Relaxed structures from a DFT study of gaseous MoI5; name: molybdenum pentaiodide

They can include metastable forms and fragments. An ion may have rearranged or come apart. Learned potentials proposed many of the starting structures.

The neutral form of MoI5 (5 I and 1 Mo atoms, doublet), relaxed in ωB97X-D3(BJ):
6
pbc="F F F"
Mo 0.067 -0.065 -0.006
I -1.649 -0.53 -1.892
I -1.755 -1.004 1.581
I 0.695 1.462 1.992
I 1.84 -1.799 -0.195
I 0.803 1.937 -1.48

The cation of MoI5 (5 I and 1 Mo atoms, charge +1, triplet), relaxed in ωB97X-D3(BJ):
6
pbc="F F F"
Mo 0.206 0.022 0.001
I -1.847 -0.497 -1.586
I -1.805 -1.047 1.347
I 0.77 1.242 2.137
I 1.964 -1.664 -0.344
I 0.712 1.944 -1.555

The anion of MoI5 (5 I and 1 Mo atoms, charge -1, triplet), relaxed in ωB97X-D3(BJ):
6
pbc="F F F"
Mo 0 -0.001 0
I -1.07 0.663 2.257
I -0.532 1.371 -2.124
I 1.598 -2.03 -0.12
I 2.089 1.611 0.513
I -2.085 -1.612 -0.526
